Relaxed surfaces of CaBaGaO3CuS (P4/nmm)

Miller indices refer to the conventional cell with roughly a = 3.8 Å, c = 15.3 Å. A slab's termination, or an adsorbate's site, needn't be the most stable one. Unless it was free, the lattice is the bulk crystal's, which may come from another functional.

A (001) slab (2 Ba, 2 Ca, 2 Cu, 2 Ga, 6 O and 2 S atoms), relaxed in r2SCAN+rVV10:
16
Lattice="3.8471 0 0 0 3.8471 0 0 0 28.4359" pbc="T T F"
O 2.885 2.885 7.783
Ba 0.962 0.962 7.892
Ga 2.885 2.885 9.686
O 2.885 0.962 10.037
O 0.962 2.885 10.037
Ca 0.962 0.962 11.46
S 2.885 2.885 12.802
Cu 2.885 0.962 14.218
Cu 0.962 2.885 14.218
S 0.962 0.962 15.634
Ca 2.885 2.885 16.976
O 2.885 0.962 18.399
O 0.962 2.885 18.399
Ga 0.962 0.962 18.75
Ba 2.885 2.885 20.544
O 0.962 0.962 20.653

A (001) slab (4 Ba, 4 Ca, 4 Cu, 4 Ga, 12 O and 4 S atoms), relaxed in r2SCAN+rVV10 with the first 18 atoms held:
32
Lattice="3.8471 0 0 0 3.8471 0 0 0 43.6165" pbc="T T F"
Cu 2.885 0.962 14.218
Cu 0.962 2.885 14.218
S 0.962 0.962 15.619
Ca 2.885 2.885 16.896
O 2.885 0.962 18.287
O 0.962 2.885 18.287
Ga 0.962 0.962 18.624
Ba 2.885 2.885 20.389
O 0.962 0.962 20.536
O 2.885 2.885 23.081
Ba 0.962 0.962 23.227
Ga 2.885 2.885 24.992
O 2.885 0.962 25.33
O 0.962 2.885 25.33
Ca 0.962 0.962 26.72
S 2.885 2.885 27.997
Cu 2.885 0.962 29.399
Cu 0.962 2.885 29.399
O 2.885 2.885 7.778
Ba 0.962 0.962 7.888
Ga 2.885 2.885 9.682
O 2.885 0.962 10.033
O 0.962 2.885 10.033
Ca 0.962 0.962 11.455
S 2.885 2.885 12.794
S 0.962 0.962 30.822
Ca 2.885 2.885 32.161
O 2.885 0.962 33.584
O 0.962 2.885 33.584
Ga 0.962 0.962 33.935
Ba 2.885 2.885 35.729
O 0.962 0.962 35.838
